Relaxed surfaces of Ta3V3C (Fd-3m)

Miller indices refer to the conventional cell with roughly a = 11.7 Å. A slab's termination, or an adsorbate's site, needn't be the most stable one. Unless it was free, the lattice is the bulk crystal's, which may come from another functional.

A (111) slab (8 C, 24 Ta and 24 V atoms), relaxed in RPBE with the first 28 atoms held:
56
Lattice="8.3399 0 0 -4.17 7.2226 0 0 0 26.9506" pbc="T T F"
Ta 0.582 2.744 6.434
Ta 3.588 2.744 6.434
Ta 2.085 5.347 6.434
C 2.085 1.154 6.533
V 6.255 1.204 6.517
C -0.043 4.84 6.533
C 4.213 4.84 6.533
Ta -2.085 4.212 7.125
Ta -3.65 6.922 7.125
Ta -0.52 6.922 7.125
V -0.748 1.975 8.584
V 4.918 1.975 8.584
V 2.085 6.883 8.584
Ta 2.085 1.753 8.848
Ta 0.476 4.541 8.848
Ta 3.694 4.541 8.848
V -2.085 6.019 9.241
V 0 0 10.04
V 4.17 0 10.04
V -2.085 3.611 10.04
C 2.085 3.611 10.04
V 6.255 1.204 10.838
Ta 0.509 2.701 11.307
Ta 3.661 2.701 11.307
Ta 2.085 5.431 11.307
V 2.085 0.351 11.441
V -0.739 5.242 11.441
V 4.909 5.242 11.441
Ta 4.678 0.293 12.999
Ta 7.832 0.293 12.999
Ta 6.255 3.024 12.999
C 0.004 2.41 13.439
C 4.166 2.41 13.439
C 2.085 6.014 13.439
V -2.085 6.019 13.47
Ta 2.085 1.788 13.893
Ta 0.506 4.523 13.893
Ta 3.664 4.523 13.893
V -2.085 4.462 15.485
V -3.433 6.797 15.485
V -0.737 6.797 15.485
Ta -0.498 2.12 15.56
Ta 4.668 2.12 15.56
Ta 2.085 6.594 15.56
V 2.085 3.611 16.069
C 6.255 1.204 16.832
V 2.085 1.204 16.877
V 0 4.815 16.877
V 4.17 4.815 16.877
V -2.085 6.019 17.795
Ta 4.663 0.285 17.931
Ta 7.847 0.285 17.931
Ta 6.255 3.042 17.931
V 0.743 2.837 18.29
V 3.427 2.837 18.29
V 2.085 5.161 18.29

A (111) slab with O added as an adsorbate (8 C, 1 O, 24 Ta and 24 V atoms), relaxed in RPBE with the first 28 atoms held:
57
Lattice="8.3399 0 0 -4.17 7.2226 0 0 0 26.9506" pbc="T T F"
Ta 0.582 2.744 6.434
Ta 3.588 2.744 6.434
Ta 2.085 5.347 6.434
C 2.085 1.154 6.533
V 6.255 1.204 6.517
C -0.043 4.84 6.533
C 4.213 4.84 6.533
Ta -2.085 4.212 7.125
Ta -3.65 6.922 7.125
Ta -0.52 6.922 7.125
V -0.748 1.975 8.584
V 4.918 1.975 8.584
V 2.085 6.883 8.584
Ta 2.085 1.753 8.848
Ta 0.476 4.541 8.848
Ta 3.694 4.541 8.848
V -2.085 6.019 9.241
V 0 0 10.04
V 4.17 0 10.04
V -2.085 3.611 10.04
C 2.085 3.611 10.04
V 6.255 1.204 10.838
Ta 0.509 2.701 11.307
Ta 3.661 2.701 11.307
Ta 2.085 5.431 11.307
V 2.085 0.351 11.441
V -0.739 5.242 11.441
V 4.909 5.242 11.441
Ta 4.681 0.295 13
Ta 7.829 0.295 13
Ta 6.255 3.022 13
C 0.004 2.41 13.438
C 4.166 2.41 13.438
C 2.085 6.014 13.438
V -2.085 6.019 13.464
Ta 2.085 1.789 13.895
Ta 0.507 4.522 13.895
Ta 3.663 4.522 13.895
V -2.085 4.468 15.481
V -3.429 6.794 15.481
V -0.742 6.795 15.481
Ta -0.502 2.117 15.568
Ta 4.672 2.118 15.568
Ta 2.085 6.599 15.568
V 2.085 3.611 16.05
C 6.255 1.204 16.829
V 2.085 1.214 16.882
V 0.009 4.81 16.882
V 4.162 4.81 16.882
V -2.085 6.019 17.767
Ta 4.673 0.291 17.943
Ta 7.837 0.29 17.943
Ta 6.255 3.03 17.944
V 0.72 2.823 18.305
V 3.45 2.824 18.305
V 2.084 5.188 18.305
O 2.085 3.612 19.397

A (111) slab with O added as an adsorbate (8 C, 1 O, 24 Ta and 24 V atoms), relaxed in RPBE with the first 28 atoms held:
57
Lattice="8.3399 0 0 -4.17 7.2226 0 0 0 26.9506" pbc="T T F"
Ta 0.582 2.744 6.434
Ta 3.588 2.744 6.434
Ta 2.085 5.347 6.434
C 2.085 1.154 6.533
V 6.255 1.204 6.517
C -0.043 4.84 6.533
C 4.213 4.84 6.533
Ta -2.085 4.212 7.125
Ta -3.65 6.922 7.125
Ta -0.52 6.922 7.125
V -0.748 1.975 8.584
V 4.918 1.975 8.584
V 2.085 6.883 8.584
Ta 2.085 1.753 8.848
Ta 0.476 4.541 8.848
Ta 3.694 4.541 8.848
V -2.085 6.019 9.241
V 0 0 10.04
V 4.17 0 10.04
V -2.085 3.611 10.04
C 2.085 3.611 10.04
V 6.255 1.204 10.838
Ta 0.509 2.701 11.307
Ta 3.661 2.701 11.307
Ta 2.085 5.431 11.307
V 2.085 0.351 11.441
V -0.739 5.242 11.441
V 4.909 5.242 11.441
Ta 4.682 0.293 12.998
Ta 7.829 0.295 12.998
Ta 6.257 3.021 12.998
C 0.006 2.407 13.44
C 4.17 2.408 13.444
C 2.088 6.014 13.44
V -2.081 6.016 13.465
Ta 2.086 1.787 13.898
Ta 0.509 4.521 13.886
Ta 3.665 4.523 13.898
V -2.072 4.462 15.479
V -3.417 6.788 15.464
V -0.73 6.785 15.479
Ta -0.483 2.117 15.569
Ta 4.67 2.119 15.561
Ta 2.095 6.582 15.569
V 2.069 3.62 16.069
C 6.27 1.195 16.834
V 2.101 1.202 16.878
V 0.019 4.804 16.87
V 4.179 4.802 16.878
V -2.026 5.985 17.755
Ta 7.935 0.235 17.884
Ta 4.683 0.345 17.99
Ta 6.211 2.994 17.99
V 0.697 2.864 18.288
V 3.324 2.895 18.342
V 2.04 5.186 18.288
O 4.813 2.035 19.201

A (511) slab (20 C, 60 Ta and 60 V atoms), relaxed in r2SCAN with the first 46 atoms held:
140
Lattice="8.2618 0 0 -4.1309 21.4648 0 0 0 25.8814" pbc="T T F"
V -0.736 12.862 10.884
V 4.867 12.862 10.884
Ta 0.501 5.878 10.968
Ta 3.63 5.878 10.968
Ta 2.065 8.54 10.985
V -2.065 20.044 10.962
Ta 6.196 4.18 11.223
Ta 0.501 18.598 11.53
Ta 3.63 18.598 11.53
V 2.065 1.137 11.686
C 0 3.975 11.947
C 4.131 3.975 11.947
V -2.065 14.707 11.947
C 2.065 14.707 11.947
V 6.196 6.813 12.209
Ta 0.501 10.817 12.365
Ta 3.63 10.817 12.365
Ta 2.065 3.77 12.671
Ta 4.632 2.072 12.927
Ta 7.761 2.072 12.927
V 6.196 9.37 12.932
Ta 2.065 20.875 12.91
V -0.736 16.553 13.01
V 4.867 16.553 13.01
V 0 7.95 13.071
V 4.131 7.95 13.071
V -2.065 18.682 13.071
C 2.065 18.682 13.071
V -3.394 20.812 13.132
V -0.736 20.812 13.132
V 2.065 6.529 13.211
Ta 0.501 13.828 13.216
Ta 3.63 13.828 13.216
Ta 2.065 16.49 13.233
Ta -2.065 12.13 13.472
Ta -0.501 5.083 13.778
Ta 4.632 5.083 13.778
V 2.065 9.087 13.934
V 2.065 1.192 14.196
C 6.196 1.192 14.196
C 0 11.925 14.196
C 4.131 11.925 14.196
V -2.065 14.763 14.457
Ta 0.501 18.767 14.613
Ta 3.63 18.767 14.613
Ta 2.065 11.72 14.92
V 2.065 19.96 7.568
C -0.113 9.393 7.791
C 4.244 9.393 7.791
V 2.065 12.522 7.772
C -2.065 20.354 7.871
Ta -0.498 16.329 8.062
Ta 4.629 16.329 8.062
Ta 6.196 9.257 8.39
V 2.065 14.962 8.37
Ta 0.567 7.631 8.547
Ta 3.564 7.631 8.547
V 4.954 0.606 8.57
V 7.439 0.606 8.57
C 2.065 2.735 8.648
V 6.196 3.008 8.591
Ta 2.065 4.845 8.612
V -0.787 4.972 8.589
V 4.918 4.972 8.589
V 0.162 13.572 8.584
V 3.969 13.572 8.584
Ta -3.686 19.431 8.745
Ta -0.445 19.431 8.745
V -2.065 12.105 8.778
Ta 2.065 0.627 9.002
Ta 2.065 17.655 9.069
Ta 0.51 10.714 9.251
Ta 3.621 10.714 9.251
V -2.065 14.693 9.41
V 6.196 6.649 9.642
C 2.065 6.674 9.725
C -0.009 17.488 9.707
C 4.14 17.488 9.707
V 2.065 20.279 9.932
Ta 0.446 2.903 10.093
Ta 3.685 2.903 10.093
Ta -2.065 17.273 10.464
V 6.196 1.458 10.617
Ta 2.065 12.931 10.675
Ta 0.499 15.565 10.703
Ta 3.632 15.565 10.703
V 4.153 0.003 10.806
V 8.24 0.003 10.806
V -0.748 8.565 10.755
V 4.879 8.565 10.755
C 2.065 10.727 10.836
V -2.065 10.751 10.816
Ta 6.196 7.367 15.117
Ta -0.481 10.035 15.176
Ta 4.612 10.035 15.176
V -2.065 17.315 15.188
V 0.728 2.998 15.293
V 3.403 2.998 15.293
V 2.065 5.124 15.308
C 6.196 5.185 15.323
V 0.73 7.336 15.397
V 3.401 7.336 15.397
V 0.061 15.914 15.364
V 4.07 15.914 15.364
Ta 4.632 0.335 15.45
Ta 7.761 0.335 15.45
Ta 6.196 2.976 15.47
V 2.065 14.437 15.484
Ta -2.065 20.116 15.656
Ta -0.401 13.028 16.065
Ta 4.532 13.028 16.065
C 6.196 9.159 16.448
V 2.065 17.061 16.363
C -0.019 19.87 16.439
C 4.15 19.87 16.439
V 2.065 9.247 16.498
V 2.065 1.235 16.782
Ta -0.479 5.204 16.812
Ta 4.61 5.204 16.812
Ta 2.065 19.73 17.046
Ta -2.065 15.318 17.105
Ta -0.549 17.985 17.278
Ta 4.68 17.985 17.278
V 2.065 3.901 17.448
C -2.065 13.184 17.397
Ta -0.514 8.236 17.527
Ta 4.645 8.236 17.527
Ta -2.065 11.045 17.497
V 2.065 12.928 17.523
V -0.177 2.388 17.602
V 4.307 2.388 17.602
Ta 2.065 6.611 17.589
V 0.762 10.884 17.564
V 3.369 10.884 17.564
V 0.827 15.196 17.621
V 3.304 15.196 17.621
V 6.196 0.922 17.759
Ta -3.601 21.032 18.079
Ta -0.529 21.032 18.079
V 6.196 3.436 18.355

A (210) slab (16 C, 48 Ta and 48 V atoms), relaxed in r2SCAN with the first 42 atoms held:
112
Lattice="11.684 0 0 -5.842 13.0631 0 0 0 25.2469" pbc="T T F"
Ta 2.169 1.959 10.949
Ta 6.594 1.959 10.949
V 0.521 6.299 10.903
V 6.363 10.683 10.994
Ta 1.46 9.124 11.265
V 9.284 0.699 11.369
V 0 0 11.602
C 5.842 0 11.602
Ta 7.302 4.889 11.622
C -2.921 6.532 11.602
V 2.921 6.532 11.602
Ta -1.46 8.174 11.582
V -3.442 12.364 11.835
Ta 4.381 3.939 11.938
V -0.521 2.38 12.209
V 5.321 6.764 12.301
Ta -0.752 11.104 12.255
Ta 3.673 11.104 12.255
Ta -1.46 5.205 12.572
V -3.442 9.843 12.675
Ta 4.381 0.97 12.928
C 2.921 2.613 12.908
V 8.763 2.613 12.908
Ta 1.46 4.255 12.888
C 0 9.144 12.908
V 5.842 9.144 12.908
V 3.442 8.445 13.141
Ta 7.302 0.02 13.245
V 6.363 11.524 13.516
V 6.363 2.846 13.607
Ta 0.752 7.185 13.561
Ta 8.011 7.185 13.561
Ta 1.46 1.286 13.878
V 3.442 5.924 13.982
Ta 10.223 0.336 14.195
C 0 5.225 14.214
V 5.842 5.225 14.214
Ta 1.46 10.114 14.234
V -2.921 11.757 14.214
C 2.921 11.757 14.214
V 8.242 4.527 14.447
Ta -1.46 9.164 14.551
V 2.202 12.281 7.47
C 8.723 5.078 7.727
V 0.403 11.729 7.661
V 3.044 4.975 7.797
Ta 10.086 3.549 7.973
Ta 7.385 6.706 7.986
C 5.992 11.6 8.104
V -2.203 10.939 8.154
V 6.549 1.145 8.317
Ta 1.523 2.788 8.259
V 0.489 5.393 8.421
Ta 6.649 9.695 8.513
Ta 2.181 9.786 8.505
C 2.936 1.286 8.833
Ta 7.274 3.921 8.787
V -2.403 8.503 8.781
V 8.548 1.27 8.86
C 5.764 7.768 8.88
V 0.009 7.899 8.938
Ta 4.364 2.885 9.07
Ta -4.304 12.701 9.144
V 2.383 7.094 9.219
Ta 4.328 11.82 9.277
V -0.607 1.509 9.625
Ta -2.103 5.883 9.646
Ta 5.069 5.867 9.637
V -0.431 10.186 9.55
Ta 4.412 0.023 9.894
V 2.417 4.608 10.07
V 0.002 3.904 10.334
C 5.804 3.919 10.308
Ta 4.417 8.781 10.311
V -2.868 10.421 10.272
C 2.946 10.435 10.331
Ta 1.478 12.09 10.333
V 9.263 3.185 10.529
Ta 7.33 7.859 10.687
Ta -0.772 3.274 14.784
Ta 3.716 3.261 14.808
V 5.308 7.634 14.855
V -0.543 11.955 14.895
Ta 4.364 10.436 15.194
V 8.29 2.008 15.378
C -0.008 1.303 15.522
V 5.833 1.292 15.503
Ta -1.452 6.195 15.495
C -2.932 7.81 15.528
Ta 7.363 9.517 15.457
V 2.821 7.901 15.616
Ta 1.481 5.177 15.798
V 3.427 0.591 15.908
Ta -5.164 12.357 16.076
Ta 2.094 12.378 16.068
V 6.406 3.733 16.193
V 0.448 8.009 16.334
Ta 7.268 6.495 16.353
Ta 4.392 5.588 16.545
V -2.335 11.118 16.627
Ta 1.433 2.412 16.654
V 0.061 10.355 16.744
C 5.92 10.437 16.784
C 2.916 3.999 16.895
Ta 10.204 1.446 16.977
V 9.142 4.055 16.96
V 2.359 9.686 17.011
Ta 5.195 8.588 17.213
Ta -2.039 8.519 17.252
V -0.408 12.75 17.287
V -0.726 4.183 17.428
Ta 4.33 2.612 17.457

A (511) slab (20 C, 60 Ta and 60 V atoms), relaxed in r2SCAN with the first 40 atoms held:
140
Lattice="8.2618 0 0 -4.1309 21.4648 0 0 0 26.1429" pbc="T T F"
Ta 6.196 4.18 11.223
Ta 0.501 18.598 11.53
Ta 3.63 18.598 11.53
V 2.065 1.137 11.686
C 0 3.975 11.947
C 4.131 3.975 11.947
V -2.065 14.707 11.947
C 2.065 14.707 11.947
V 6.196 6.813 12.209
Ta 0.501 10.817 12.365
Ta 3.63 10.817 12.365
Ta 2.065 3.77 12.671
Ta 4.632 2.072 12.927
Ta 7.761 2.072 12.927
V 6.196 9.37 12.932
Ta 2.065 20.875 12.91
V -0.736 16.553 13.01
V 4.867 16.553 13.01
V 0 7.95 13.071
V 4.131 7.95 13.071
V -2.065 18.682 13.071
C 2.065 18.682 13.071
V -3.394 20.812 13.132
V -0.736 20.812 13.132
V 2.065 6.529 13.211
Ta 0.501 13.828 13.216
Ta 3.63 13.828 13.216
Ta 2.065 16.49 13.233
Ta -2.065 12.13 13.472
Ta -0.501 5.083 13.778
Ta 4.632 5.083 13.778
V 2.065 9.087 13.934
V 2.065 1.192 14.196
C 6.196 1.192 14.196
C 0 11.925 14.196
C 4.131 11.925 14.196
V -2.065 14.763 14.457
Ta 0.501 18.767 14.613
Ta 3.63 18.767 14.613
Ta 2.065 11.72 14.92
V 2.072 19.967 7.564
C -0.25 9.374 7.834
V 2.071 12.495 7.789
C -2.061 20.355 7.874
Ta -0.486 16.314 8.063
Ta 4.614 16.311 8.063
V 2.077 14.959 8.371
Ta 6.09 9.253 8.467
V 4.959 0.613 8.567
V 7.446 0.604 8.568
V 6.193 3.01 8.597
Ta 2.069 4.859 8.624
V -0.789 4.975 8.585
V 4.904 5.008 8.578
Ta 0.511 7.629 8.561
Ta 3.599 7.64 8.62
V 0.176 13.538 8.557
V 3.986 13.542 8.553
C 2.071 2.752 8.661
V -2.082 12.045 8.748
Ta -3.688 19.447 8.753
Ta -0.436 19.448 8.754
Ta 2.068 0.633 9.001
Ta 2.069 17.659 9.064
Ta 0.482 10.706 9.252
Ta 3.638 10.722 9.345
V -2.062 14.69 9.389
V 6.169 6.656 9.647
C 2.084 6.708 9.715
C -0.008 17.494 9.7
C 4.145 17.494 9.702
V 2.068 20.284 9.934
Ta 0.442 2.9 10.086
Ta 3.695 2.899 10.087
Ta -2.064 17.272 10.46
V 6.197 1.459 10.619
Ta 2.066 12.931 10.673
Ta 0.502 15.566 10.695
Ta 3.632 15.565 10.698
V 4.155 0.007 10.808
V 8.24 0.006 10.809
V -0.775 8.568 10.764
V 4.837 8.569 10.755
C 2.062 10.727 10.826
V -2.07 10.77 10.829
V -0.739 12.912 10.866
V 4.864 12.902 10.863
Ta 0.479 5.866 10.958
Ta 3.659 5.869 10.984
Ta 2.033 8.537 10.989
V -2.064 20.052 10.976
Ta 6.165 7.369 15.156
Ta -0.467 10.037 15.158
Ta 4.606 10.039 15.184
V -2.064 17.318 15.184
V 0.733 2.991 15.291
V 3.39 2.981 15.291
V 2.061 5.129 15.319
C 6.193 5.174 15.32
Ta 4.634 0.327 15.449
Ta 7.76 0.327 15.446
V 0.705 7.335 15.393
V 3.358 7.335 15.385
V 0.061 15.917 15.364
V 4.072 15.917 15.363
Ta 6.197 2.965 15.472
V 2.066 14.443 15.481
Ta -2.064 20.109 15.654
Ta -0.403 13.036 16.055
Ta 4.54 13.034 16.056
C 6.216 9.207 16.428
V 2.068 17.061 16.365
C -0.015 19.865 16.438
C 4.152 19.865 16.435
V 2.04 9.255 16.5
V 2.068 1.211 16.773
Ta -0.492 5.17 16.8
Ta 4.613 5.188 16.892
Ta 2.069 19.72 17.048
Ta -2.064 15.332 17.106
Ta -0.55 17.984 17.279
Ta 4.684 17.984 17.281
V 2.048 3.858 17.411
C -2.06 13.213 17.4
Ta -0.533 8.276 17.524
Ta -2.065 11.069 17.485
V 2.07 12.96 17.523
V -0.154 2.341 17.593
V 4.319 2.344 17.588
Ta 4.646 8.281 17.582
V 0.768 10.914 17.561
V 3.348 10.945 17.556
V 0.827 15.202 17.622
V 3.316 15.211 17.623
Ta 1.957 6.65 17.672
V 6.21 0.899 17.762
Ta -3.603 21.014 18.082
Ta -0.533 21.01 18.083
C 3.883 6.532 18.298
V 6.202 3.388 18.359
